Relaxed crystal structures

YRhSn2 (Cmcm), relaxed in r2SCAN:
{"group": "Cmcm", "cell": {"a": 4.407, "b": 10.878, "c": 7.256}, "sites": [["Y", "4c", 0, 0.0716, 0.25], ["Rh", "4c", 0, 0.8006, 0.25], ["Sn", "8f", 0, 0.3594, 0.0424]]}

RhAuZn2 (Fm-3m), relaxed in r2SCAN:
{"group": "Fm-3m", "cell": {"a": 6.111}, "sites": [["Au", "4a", 0, 0, 0], ["Rh", "4b", 0.5, 0.5, 0.5], ["Zn", "8c", 0.25, 0.25, 0.25]]}

RhAuZn2 (I4/mmm), relaxed in r2SCAN:
{"group": "I4/mmm", "cell": {"a": 4.077, "c": 6.872}, "sites": [["Au", "2a", 0, 0, 0], ["Rh", "2b", 0, 0, 0.5], ["Zn", "4d", 0, 0.5, 0.25]]}

RhAuZn2 (P4/mmm), relaxed in r2SCAN:
{"group": "P4/mmm", "cell": {"a": 4.056, "c": 3.478}, "sites": [["Rh", "1a", 0, 0, 0], ["Au", "1c", 0.5, 0.5, 0], ["Zn", "2e", 0, 0.5, 0.5]]}

RhAgZn2 (P4/mmm), relaxed in r2SCAN:
{"group": "P4/mmm", "cell": {"a": 4.051, "c": 3.465}, "sites": [["Rh", "1a", 0, 0, 0], ["Ag", "1c", 0.5, 0.5, 0], ["Zn", "2e", 0, 0.5, 0.5]]}

RhIrGa2 (P4/mmm), relaxed in LDA:
{"group": "P4/mmm", "cell": {"a": 4.236, "c": 2.964}, "sites": [["Rh", "1a", 0, 0, 0], ["Ir", "1c", 0.5, 0.5, 0], ["Ga", "2e", 0, 0.5, 0.5]]}

Mg2RhAu (P4/mmm), relaxed in LDA:
{"group": "P4/mmm", "cell": {"a": 4.21, "c": 3.422}, "sites": [["Rh", "1a", 0, 0, 0], ["Au", "1c", 0.5, 0.5, 0], ["Mg", "2e", 0, 0.5, 0.5]]}

RhCuZn2 (P4/mmm), relaxed in LDA:
{"group": "P4/mmm", "cell": {"a": 3.773, "c": 3.458}, "sites": [["Rh", "1a", 0, 0, 0], ["Cu", "1c", 0.5, 0.5, 0], ["Zn", "2e", 0, 0.5, 0.5]]}

LaRhGe2 (Cmcm), relaxed in r2SCAN:
{"group": "Cmcm", "cell": {"a": 4.396, "b": 17.308, "c": 4.348}, "sites": [["La", "4c", 0, 0.1085, 0.25], ["Rh", "4c", 0, 0.3193, 0.25], ["Ge", "4c", 0, 0.4588, 0.25], ["Ge", "4c", 0, 0.7501, 0.25]]}

RhAuZn2 (P4/mmm), relaxed in r2SCAN:
{"group": "P4/mmm", "cell": {"a": 3.142, "c": 5.825}, "sites": [["Rh", "1a", 0, 0, 0], ["Au", "1b", 0, 0, 0.5], ["Zn", "2h", 0.5, 0.5, 0.231]]}

RhAuZn2 (I4/mmm), relaxed in r2SCAN:
{"group": "I4/mmm", "cell": {"a": 4.419, "c": 5.848}, "sites": [["Rh", "2a", 0, 0, 0], ["Au", "2b", 0, 0, 0.5], ["Zn", "4d", 0, 0.5, 0.25]]}

RhAuZn2 (Pmmm), relaxed in r2SCAN:
{"group": "Pmmm", "cell": {"a": 3.089, "b": 3.199, "c": 5.821}, "sites": [["Rh", "1a", 0, 0, 0], ["Au", "1c", 0, 0, 0.5], ["Zn", "2t", 0.5, 0.5, 0.2308]]}
